Relaxed structures from a DFT study of interstitial F at the 90° Shockley partial in Ge (Fd-3m)

They can include metastable forms and reference structures, such as a clean host or a free molecule. Learned potentials proposed many of the starting structures, and made any amorphous part.

The defect in the dipole's cell (FGe576, charge +1), relaxed in r2SCAN:
577
Lattice="19.6782 -19.7375 0.0104 21.9969 19.7375 -0.0297 0 0 16.0607" pbc="T T T"
Ge 20.526 -16.857 0.011
Ge 22.803 -16.018 0.012
Ge 22.706 -13.56 0.009
Ge 18.083 -12.723 0.011
Ge 24.983 -12.694 0.006
Ge 11.007 -10.29 0.015
Ge 18.035 -10.259 0.007
Ge 24.952 -10.253 0.003
Ge 20.355 -9.446 0.007
Ge 20.375 -6.985 0.007
Ge 27.268 -6.998 -0.005
Ge 15.733 -6.159 0.001
Ge 22.698 -6.167 0.003
Ge 29.577 -6.2 0.017
Ge 8.611 -6.145 0.009
Ge 29.604 -3.756 0.026
Ge 36.323 -3.792 -0.014
Ge 8.528 -3.669 -0.001
Ge 15.831 -3.689 0.003
Ge 22.792 -3.706 0.003
Ge 3.831 -2.88 0.021
Ge 18.202 -2.88 0.002
Ge 25.121 -2.889 -0.007
Ge 18.514 -0.427 0.009
Ge 1.137 0.413 0.03
Ge 20.846 0.416 -0.011
Ge 7.679 2.916 -0.005
Ge 21.14 2.868 0.001
Ge 14.357 3.018 0.017
Ge 23.485 3.7 -0.003
Ge 16.659 3.765 0.004
Ge 30.636 6.103 0.015
Ge 16.72 6.201 0.007
Ge 23.602 6.161 -0.001
Ge 19.025 7.007 -0.001
Ge 25.943 6.973 -0.001
Ge 25.979 9.443 -0.002
Ge 12.161 9.456 -0.012
Ge 19.046 9.454 0.002
Ge 14.458 10.255 0.025
Ge 21.349 10.28 -0.006
Ge 28.311 10.26 0.008
Ge 21.315 12.737 -0.008
Ge 28.289 12.739 -0.004
Ge 16.719 13.509 -0.012
Ge 23.62 13.562 -0.011
Ge 23.526 16.022 -0.013
Ge 18.899 16.828 -0.014
Ge 3.502 -0.416 0.081
Ge 7.952 0.447 0.072
Ge 14.432 12.688 0.06
Ge 31.913 -2.976 0.164
Ge 13.923 0.641 0.275
Ge 32.47 -0.623 0.685
Ge 11.604 0.648 1.305
Ge 34.779 -0.615 1.735
Ge 11.045 3 1.841
Ge 12.198 -6.083 1.944
Ge 12.232 -3.577 1.875
Ge 24.323 0.399 1.939
Ge 8.722 7.066 1.938
Ge 17.087 -16.855 2.019
Ge 19.374 -16.012 2.023
Ge 19.251 -13.556 2.018
Ge 26.131 -13.528 1.999
Ge 14.565 -12.756 2.018
Ge 21.55 -12.733 2.015
Ge 14.525 -10.266 2.01
Ge 21.506 -10.278 2.012
Ge 28.38 -10.251 1.983
Ge 30.693 -9.497 2.003
Ge 9.836 -9.436 2.025
Ge 16.862 -9.448 2.02
Ge 23.806 -9.45 2.013
Ge 30.683 -7.078 2.011
Ge 16.881 -6.972 2.022
Ge 23.822 -7.003 2.012
Ge 9.844 -6.925 2.012
Ge 19.225 -6.166 2.018
Ge 26.128 -6.198 2.004
Ge 26.194 -3.754 2.006
Ge 5.035 -3.69 2.035
Ge 19.323 -3.7 2.021
Ge 28.499 -2.985 2.043
Ge 35.218 -3.009 2.012
Ge 21.67 -2.878 2.01
Ge 7.356 -2.828 2.044
Ge 14.676 -2.817 1.988
Ge 28.69 -0.546 1.96
Ge 21.952 -0.423 1.991
Ge 17.487 0.423 2.039
Ge 39.383 0.416 1.986
F 33.07 2.675 1.996
Ge 4.276 2.885 2.015
Ge 17.713 2.88 2.016
Ge 24.632 2.852 1.995
Ge 27.021 3.644 1.988
Ge 20.034 3.705 2.011
Ge 34.725 3.732 1.98
Ge 6.518 3.768 1.98
Ge 13.273 3.897 1.998
Ge 27.114 6.125 1.997
Ge 20.142 6.162 2.008
Ge 34.198 6.156 1.99
Ge 13.3 6.301 2.011
Ge 29.474 6.926 2.038
Ge 15.609 7.034 2.015
Ge 22.461 6.994 2.006
Ge 29.504 9.431 2.015
Ge 15.612 9.462 2.027
Ge 22.497 9.455 2.005
Ge 17.903 10.28 2.009
Ge 24.818 10.278 2.003
Ge 17.866 12.724 2.008
Ge 24.795 12.745 2.001
Ge 20.153 13.553 2.001
Ge 27.115 13.579 2.003
Ge 20.057 16.003 1.993
Ge 22.335 16.844 1.993
Ge 22.029 19.307 2.002
Ge 32.969 -6.279 2.105
Ge 15.175 -0.386 2.085
Ge 4.675 0.433 2.089
Ge 31.114 2.612 2.112
Ge 32.953 -3.853 2.167
Ge 7.088 -0.357 2.197
Ge 30.955 0.199 2.416
Ge 11.74 -0.358 3.607
Ge 35.781 0.347 3.828
Ge 11.13 -2.766 3.911
Ge 38.193 -0.441 3.936
Ge 9.891 3.852 3.862
Ge 9.876 6.275 3.922
Ge 20.534 -16.853 4.034
Ge 22.809 -16.01 4.033
Ge 15.76 -13.569 4.031
Ge 22.7 -13.561 4.025
Ge 18.076 -12.739 4.026
Ge 24.986 -12.731 4.018
Ge 11.007 -10.297 4.028
Ge 18.034 -10.275 4.024
Ge 24.942 -10.289 4.016
Ge 20.354 -9.458 4.021
Ge 27.234 -9.473 4
Ge 13.34 -9.426 4.011
Ge 20.376 -6.997 4.02
Ge 27.229 -7.048 4.012
Ge 13.352 -6.921 3.986
Ge 29.54 -6.321 4.017
Ge 22.694 -6.171 4.019
Ge 8.681 -6.057 4.031
Ge 15.715 -6.13 4.028
Ge 29.558 -3.919 4.034
Ge 36.336 -3.77 4.042
Ge 22.788 -3.715 4.016
Ge 15.785 -3.648 4.036
Ge 8.67 -3.535 4.024
Ge 3.802 -2.89 4.032
Ge 18.179 -2.864 4.031
Ge 25.107 -2.898 4.012
Ge 3.482 -0.426 4.038
Ge 25.315 -0.441 3.993
Ge 1.157 0.422 4.013
Ge 20.864 0.414 4.036
Ge 27.627 0.352 3.954
Ge 14.293 2.907 3.982
Ge 21.153 2.869 4.016
Ge 7.627 3.015 4.015
Ge 16.604 3.711 4.019
Ge 23.499 3.697 4.006
Ge 37.918 3.703 4.021
Ge 16.697 6.165 4.021
Ge 23.614 6.164 4.008
Ge 33.001 6.929 4.03
Ge 19.006 6.983 4.014
Ge 25.959 6.98 4.004
Ge 12.163 7.07 4.015
Ge 19.035 9.435 4.012
Ge 12.154 9.488 4.023
Ge 25.998 9.459 4.005
Ge 14.467 10.245 4.042
Ge 21.338 10.269 4.013
Ge 28.336 10.295 4.015
Ge 21.306 12.726 4.01
Ge 28.337 12.792 4.006
Ge 16.718 13.524 4.024
Ge 23.608 13.551 4.006
Ge 23.506 16.008 4
Ge 18.905 16.844 4
Ge 18.493 -0.411 4.088
Ge 14.033 0.445 4.064
Ge 28.088 2.795 4.054
Ge 35.625 2.823 4.06
Ge 30.636 6.093 4.077
Ge 14.449 12.667 4.077
Ge 31.787 -3.02 4.191
Ge 30.521 3.593 4.238
Ge 8.052 0.626 4.301
Ge 31.198 -0.68 4.747
Ge 10.361 0.638 5.343
Ge 28.886 -0.666 5.766
Ge 34.895 -0.454 5.949
Ge 39.364 0.405 5.946
Ge 10.925 2.98 5.87
Ge 19.366 -16.023 6.05
Ge 19.241 -13.565 6.04
Ge 26.129 -13.513 6.04
Ge 14.569 -12.735 6.032
Ge 21.543 -12.741 6.035
Ge 14.534 -10.258 6.016
Ge 21.499 -10.285 6.033
Ge 28.387 -10.263 6.002
Ge 23.801 -9.461 6.024
Ge 30.687 -9.468 6.04
Ge 9.837 -9.443 6.04
Ge 16.867 -9.444 6.027
Ge 16.891 -6.976 6.024
Ge 23.813 -7.015 6.027
Ge 30.679 -7.048 6.049
Ge 9.844 -6.937 6.034
Ge 19.232 -6.168 6.027
Ge 26.118 -6.215 6.02
Ge 12.192 -6.091 6.011
Ge 26.167 -3.781 6.024
Ge 5.017 -3.712 6.029
Ge 19.335 -3.707 6.026
Ge 12.22 -3.588 5.986
Ge 28.469 -3.044 6.015
Ge 21.68 -2.879 6.026
Ge 35.168 -2.924 6.026
Ge 7.318 -2.825 6.021
Ge 21.968 -0.426 6.039
Ge 24.298 0.415 6.023
Ge 4.281 2.897 6.031
Ge 17.7 2.873 6.03
Ge 24.604 2.869 6.031
Ge 13.233 3.742 5.997
Ge 20.03 3.698 6.022
Ge 26.967 3.684 6.042
Ge 34.326 3.679 6.027
Ge 6.529 3.79 6.044
Ge 13.268 6.187 6.007
Ge 20.139 6.159 6.021
Ge 27.104 6.154 6.022
Ge 34.245 6.151 6.023
Ge 8.737 7.043 5.957
Ge 15.574 6.99 6.029
Ge 22.463 6.983 6.018
Ge 15.594 9.43 6.046
Ge 22.497 9.445 6.017
Ge 29.496 9.454 6.03
Ge 17.894 10.248 6.021
Ge 24.819 10.264 6.015
Ge 17.868 12.691 6.017
Ge 24.789 12.731 6.011
Ge 20.148 13.554 6.015
Ge 27.106 13.559 6.012
Ge 20.061 16.012 6.012
Ge 22.343 16.848 6.01
Ge 22.049 19.314 5.984
Ge 17.079 -16.866 6.063
Ge 32.978 -6.273 6.092
Ge 32.951 -3.852 6.146
Ge 14.631 -2.815 6.069
Ge 6.806 -0.387 6.13
Ge 4.505 0.43 6.069
Ge 17.315 0.429 6.097
Ge 32.006 2.784 6.144
Ge 29.461 6.966 6.058
Ge 14.89 -0.347 6.204
Ge 32.611 0.374 6.425
Ge 10.23 -0.391 7.621
Ge 10.851 -2.804 7.917
Ge 27.929 0.337 7.86
Ge 36.04 0.377 7.925
Ge 9.896 3.84 7.911
Ge 22.807 -16.017 8.05
Ge 15.748 -13.563 8.045
Ge 22.706 -13.56 8.042
Ge 18.065 -12.735 8.046
Ge 24.983 -12.694 8.039
Ge 11.011 -10.294 8.047
Ge 18.027 -10.268 8.041
Ge 24.952 -10.253 8.035
Ge 13.348 -9.453 8.026
Ge 20.349 -9.45 8.039
Ge 27.253 -9.437 8.01
Ge 13.378 -6.965 8.002
Ge 20.374 -6.988 8.04
Ge 27.269 -6.998 8.027
Ge 15.732 -6.159 8.034
Ge 22.698 -6.166 8.036
Ge 8.612 -6.145 8.04
Ge 36.321 -3.796 8.012
Ge 8.529 -3.669 8.029
Ge 15.83 -3.69 8.034
Ge 22.797 -3.705 8.037
Ge 18.201 -2.88 8.034
Ge 25.129 -2.884 8.029
Ge 18.512 -0.427 8.042
Ge 25.505 -0.439 7.963
Ge 38.345 -0.438 7.985
Ge 20.844 0.416 8.024
Ge 28.203 2.804 7.985
Ge 35.536 2.816 8.034
Ge 7.682 2.915 8.025
Ge 21.138 2.869 8.036
Ge 14.355 3.018 8.046
Ge 23.482 3.702 8.039
Ge 37.841 3.709 8.026
Ge 16.656 3.766 8.033
Ge 30.653 6.088 8.044
Ge 16.719 6.202 8.037
Ge 23.605 6.162 8.031
Ge 9.87 6.261 7.966
Ge 33.001 6.938 8.024
Ge 12.167 7.034 8.01
Ge 19.023 7.008 8.03
Ge 25.948 6.973 8.033
Ge 25.98 9.442 8.029
Ge 12.161 9.454 8.019
Ge 19.045 9.456 8.032
Ge 21.349 10.282 8.024
Ge 28.313 10.259 8.041
Ge 21.314 12.738 8.022
Ge 28.289 12.738 8.027
Ge 16.719 13.507 8.016
Ge 23.619 13.562 8.02
Ge 23.525 16.022 8.019
Ge 18.894 16.832 8.015
Ge 20.532 -16.857 8.056
Ge 29.576 -6.2 8.05
Ge 29.607 -3.755 8.06
Ge 3.831 -2.88 8.052
Ge 3.501 -0.417 8.114
Ge 1.136 0.412 8.065
Ge 7.953 0.447 8.103
Ge 30.621 3.585 8.068
Ge 14.459 10.253 8.055
Ge 14.433 12.684 8.09
Ge 31.917 -2.991 8.186
Ge 13.922 0.641 8.305
Ge 32.479 -0.649 8.711
Ge 11.604 0.648 9.335
Ge 34.791 -0.633 9.753
Ge 12.232 -3.578 9.906
Ge 11.045 3 9.872
Ge 19.246 -13.557 10.049
Ge 26.133 -13.528 10.03
Ge 14.512 -12.794 10.049
Ge 21.548 -12.731 10.045
Ge 14.507 -10.297 10.041
Ge 21.508 -10.274 10.042
Ge 28.381 -10.251 10.014
Ge 30.694 -9.499 10.034
Ge 23.811 -9.441 10.043
Ge 30.684 -7.081 10.041
Ge 23.834 -6.99 10.042
Ge 9.844 -6.926 10.043
Ge 19.22 -6.171 10.049
Ge 26.144 -6.174 10.035
Ge 12.197 -6.083 9.974
Ge 26.232 -3.721 10.038
Ge 35.219 -3.021 10.041
Ge 21.67 -2.878 10.041
Ge 14.675 -2.817 10.018
Ge 28.8 -0.457 9.993
Ge 21.957 -0.423 10.022
Ge 24.329 0.402 9.971
Ge 39.37 0.417 10.017
Ge 4.286 2.884 10.044
Ge 17.708 2.881 10.046
Ge 24.651 2.855 10.025
Ge 34.177 3.532 10.028
Ge 27.049 3.642 10.018
Ge 20.026 3.707 10.041
Ge 6.525 3.768 10.01
Ge 13.273 3.896 10.028
Ge 27.127 6.124 10.027
Ge 34.168 6.053 10.023
Ge 20.141 6.164 10.038
Ge 13.3 6.301 10.042
Ge 15.608 7.035 10.046
Ge 22.461 6.996 10.035
Ge 8.723 7.065 9.968
Ge 29.508 9.425 10.045
Ge 22.497 9.457 10.035
Ge 17.902 10.281 10.04
Ge 24.819 10.279 10.033
Ge 17.864 12.725 10.039
Ge 24.795 12.745 10.031
Ge 20.151 13.554 10.032
Ge 27.115 13.579 10.033
Ge 20.051 16.004 10.023
Ge 22.33 16.844 10.023
Ge 22.02 19.307 10.033
Ge 17.057 -16.856 10.051
Ge 19.353 -16.014 10.054
Ge 16.845 -9.462 10.05
Ge 9.839 -9.436 10.056
Ge 16.875 -6.983 10.053
Ge 32.97 -6.284 10.136
Ge 5.035 -3.69 10.065
Ge 19.322 -3.704 10.052
Ge 28.544 -2.919 10.075
Ge 7.357 -2.829 10.074
Ge 15.173 -0.386 10.116
Ge 4.677 0.431 10.12
Ge 17.484 0.424 10.07
Ge 31.713 2.757 10.144
Ge 29.489 6.92 10.067
Ge 15.611 9.462 10.059
Ge 32.954 -3.86 10.195
Ge 7.089 -0.358 10.228
Ge 31.095 0.351 10.444
Ge 11.74 -0.358 11.638
Ge 11.129 -2.766 11.941
Ge 35.761 0.349 11.858
Ge 9.893 3.852 11.893
Ge 20.543 -16.853 12.049
Ge 15.74 -13.583 12.047
Ge 24.988 -12.728 12.047
Ge 24.945 -10.285 12.045
Ge 20.349 -9.46 12.05
Ge 27.236 -9.469 12.029
Ge 13.338 -9.427 12.038
Ge 20.377 -6.999 12.049
Ge 27.235 -7.042 12.041
Ge 13.351 -6.922 12.016
Ge 29.544 -6.313 12.045
Ge 22.697 -6.169 12.047
Ge 22.796 -3.712 12.044
Ge 25.118 -2.89 12.039
Ge 25.34 -0.433 12.015
Ge 38.178 -0.441 11.967
Ge 1.155 0.421 12.04
Ge 27.655 0.375 11.97
Ge 35.497 2.82 12.006
Ge 14.292 2.907 12.013
Ge 21.15 2.869 12.04
Ge 7.63 3.014 12.046
Ge 16.602 3.712 12.05
Ge 23.495 3.698 12.024
Ge 37.823 3.686 12.018
Ge 23.616 6.165 12.036
Ge 9.877 6.275 11.952
Ge 33.001 6.927 12.037
Ge 19.005 6.985 12.044
Ge 25.962 6.979 12.03
Ge 12.164 7.069 12.046
Ge 19.034 9.436 12.043
Ge 25.999 9.459 12.034
Ge 21.338 10.269 12.043
Ge 28.338 10.295 12.041
Ge 21.305 12.726 12.04
Ge 28.337 12.791 12.035
Ge 23.608 13.551 12.036
Ge 23.505 16.008 12.029
Ge 18.901 16.845 12.031
Ge 22.815 -16.009 12.056
Ge 22.703 -13.559 12.052
Ge 18.06 -12.748 12.052
Ge 11.01 -10.301 12.057
Ge 18.028 -10.282 12.051
Ge 8.682 -6.057 12.061
Ge 15.713 -6.13 12.057
Ge 29.568 -3.908 12.059
Ge 36.333 -3.772 12.076
Ge 15.784 -3.649 12.065
Ge 8.67 -3.535 12.055
Ge 3.801 -2.891 12.062
Ge 18.177 -2.864 12.059
Ge 3.481 -0.427 12.067
Ge 18.491 -0.411 12.116
Ge 14.032 0.445 12.094
Ge 20.861 0.414 12.062
Ge 28.157 2.806 12.066
Ge 30.647 6.081 12.11
Ge 16.697 6.165 12.052
Ge 12.155 9.487 12.053
Ge 14.466 10.246 12.075
Ge 14.448 12.668 12.111
Ge 16.717 13.523 12.058
Ge 31.796 -3.009 12.216
Ge 30.607 3.577 12.18
Ge 8.053 0.626 12.332
Ge 31.227 -0.657 12.749
Ge 10.362 0.638 13.374
Ge 28.905 -0.655 13.779
Ge 10.925 2.979 13.902
Ge 17.083 -16.866 14.028
Ge 14.534 -10.257 14.042
Ge 28.388 -10.262 14.031
Ge 26.121 -6.21 14.048
Ge 12.192 -6.091 14.04
Ge 12.219 -3.588 14.016
Ge 28.478 -3.033 14.039
Ge 34.893 -0.452 13.986
Ge 24.299 0.416 14.039
Ge 39.361 0.403 13.971
Ge 24.601 2.869 14.042
Ge 13.233 3.741 14.03
Ge 20.03 3.698 14.048
Ge 26.961 3.685 14.024
Ge 34.324 3.678 14.049
Ge 13.269 6.187 14.038
Ge 34.246 6.151 14.036
Ge 8.738 7.044 13.987
Ge 22.463 6.983 14.045
Ge 22.497 9.445 14.047
Ge 24.819 10.264 14.044
Ge 17.868 12.691 14.05
Ge 24.789 12.731 14.04
Ge 20.148 13.553 14.045
Ge 27.107 13.559 14.041
Ge 20.061 16.011 14.04
Ge 22.343 16.847 14.039
Ge 22.047 19.313 14.012
Ge 19.369 -16.022 14.051
Ge 19.242 -13.564 14.06
Ge 26.13 -13.513 14.069
Ge 14.569 -12.734 14.053
Ge 21.544 -12.739 14.061
Ge 21.5 -10.283 14.06
Ge 23.802 -9.459 14.052
Ge 30.687 -9.466 14.068
Ge 9.836 -9.443 14.064
Ge 16.867 -9.444 14.055
Ge 16.891 -6.975 14.052
Ge 23.816 -7.012 14.055
Ge 30.68 -7.046 14.076
Ge 9.843 -6.937 14.065
Ge 32.976 -6.264 14.124
Ge 19.232 -6.168 14.054
Ge 26.174 -3.775 14.051
Ge 5.017 -3.713 14.058
Ge 19.335 -3.707 14.053
Ge 21.68 -2.878 14.051
Ge 35.168 -2.922 14.064
Ge 7.318 -2.825 14.05
Ge 14.63 -2.815 14.098
Ge 21.969 -0.426 14.062
Ge 4.505 0.43 14.097
Ge 17.314 0.429 14.126
Ge 4.282 2.897 14.056
Ge 17.7 2.873 14.059
Ge 6.53 3.791 14.073
Ge 20.139 6.159 14.05
Ge 27.102 6.154 14.05
Ge 15.574 6.99 14.061
Ge 29.458 6.967 14.075
Ge 15.594 9.43 14.078
Ge 29.495 9.455 14.058
Ge 17.894 10.249 14.053
Ge 32.948 -3.84 14.181
Ge 6.807 -0.387 14.159
Ge 14.89 -0.347 14.234
Ge 32.001 2.786 14.166
Ge 32.608 0.379 14.46
Ge 10.23 -0.391 15.651
Ge 10.851 -2.804 15.947
Ge 27.912 0.319 15.876
Ge 9.894 3.84 15.942
Ge 27.253 -9.437 16.039
Ge 13.377 -6.964 16.031
Ge 25.49 -0.444 15.985
Ge 38.356 -0.443 16.018
Ge 36.052 0.365 15.963
Ge 28.125 2.795 15.991
Ge 35.675 2.824 15.965
Ge 30.517 3.603 16.01
Ge 37.944 3.731 16.016
Ge 9.869 6.261 15.996
Ge 32.998 6.94 16.029
Ge 12.167 7.035 16.04
Ge 15.769 -13.546 16.061
Ge 13.349 -9.452 16.052
